Relaxed surfaces of SeO2 (Pmc21)

Miller indices refer to the conventional cell with roughly a = 5.1 Å, b = 4.5 Å, c = 7.6 Å. A slab's termination, or an adsorbate's site, needn't be the most stable one. Unless it was free, the lattice is the bulk crystal's, which may come from another functional.

A (010) slab (24 O and 12 Se atoms), relaxed in r2SCAN+rVV10:
36
Lattice="5.0816 0 0 0 7.329 0 0 0 28.3431" pbc="T T F"
O 2.541 4.272 6.814
Se 2.541 4.531 8.376
O 0 5.99 8.381
O 1.275 3.295 8.934
O 3.807 3.295 8.934
Se 0 0.124 9.086
Se 0 3.669 10.117
O 1.309 7.128 10.261
O 3.772 7.128 10.261
Se 2.541 1.013 10.848
O 0 2.203 10.864
O 2.541 4.269 11.407
O 2.541 0.607 12.414
Se 2.541 4.595 12.994
O 0 5.899 12.955
O 1.277 3.391 13.49
O 3.805 3.391 13.49
Se 0 0.055 13.63
Se 0 3.72 14.713
O 1.277 7.056 14.853
O 3.805 7.056 14.853
Se 2.541 0.93 15.349
O 0 2.234 15.388
O 2.541 4.271 15.929
O 2.541 0.605 16.936
Se 2.541 4.677 17.495
O 0 5.867 17.479
O 1.309 3.463 18.082
O 3.772 3.463 18.082
Se 0 0.004 18.226
Se 0 3.789 19.258
O 1.275 6.959 19.41
O 3.807 6.959 19.41
Se 2.541 0.867 19.967
O 0 2.326 19.962
O 2.541 0.608 21.529
